Relaxed structures from a DFT study of a free-standing (100) film of 6 cation layers cut from brookite (Pbca) TiO2; indexed on a 9.2 × 5.4 × 5.1 Å cell, at +2% biaxial strain, bare

They can include metastable forms, forms that only their symmetry keeps from distorting, and reference structures, such as a clean host or a free molecule. Many lattices were held, and may come from another functional. Learned potentials proposed many of the starting structures, and made any amorphous part.

A bulk crystal (TiO2), relaxed in r2SCAN+rVV10 with the lattice of the film's plane held:
{"group": "Pbca", "cell": {"a": 5.225, "b": 8.965, "c": 5.55}, "sites": [["O", "8c", 0.035, 0.7289, 0.1053], ["O", "8c", 0.1814, 0.5089, 0.3531], ["Ti", "8c", 0.1398, 0.1291, 0.1005]]}

A film (24 O and 12 Ti atoms), relaxed in r2SCAN+rVV10:
36
Lattice="5.2254 0 0 0 5.5502 0 0 0 27.1" pbc="T T F"
O 0.328 0.875 7.014
O 2.94 1.937 7.014
Ti 1.82 0.84 8.015
Ti 4.433 1.971 8.015
O 3.652 0.815 9.128
O 1.04 1.995 9.129
O 4.36 3.63 9.089
O 1.747 4.73 9.089
Ti 0.763 3.508 10.229
Ti 3.375 4.852 10.228
O 2.462 3.397 11.136
O 5.075 4.963 11.135
O 2.456 0.603 11.507
O 5.069 2.206 11.507
Ti 0.796 0.671 12.41
Ti 3.408 2.138 12.409
O 4.304 0.822 13.478
O 1.692 1.986 13.478
O 3.611 3.597 13.622
O 0.999 4.761 13.622
Ti 1.895 3.446 14.69
Ti 4.507 4.913 14.691
O 0.234 3.378 15.593
O 2.846 4.981 15.593
O 0.228 0.621 15.964
O 2.841 2.188 15.964
Ti 1.927 0.733 16.871
Ti 4.54 2.077 16.871
O 3.555 0.855 18.011
O 0.942 1.955 18.011
O 4.262 3.59 17.972
O 1.65 4.77 17.971
Ti 0.87 3.615 19.085
Ti 3.482 4.746 19.085
O 2.362 3.65 20.086
O 4.975 4.712 20.086
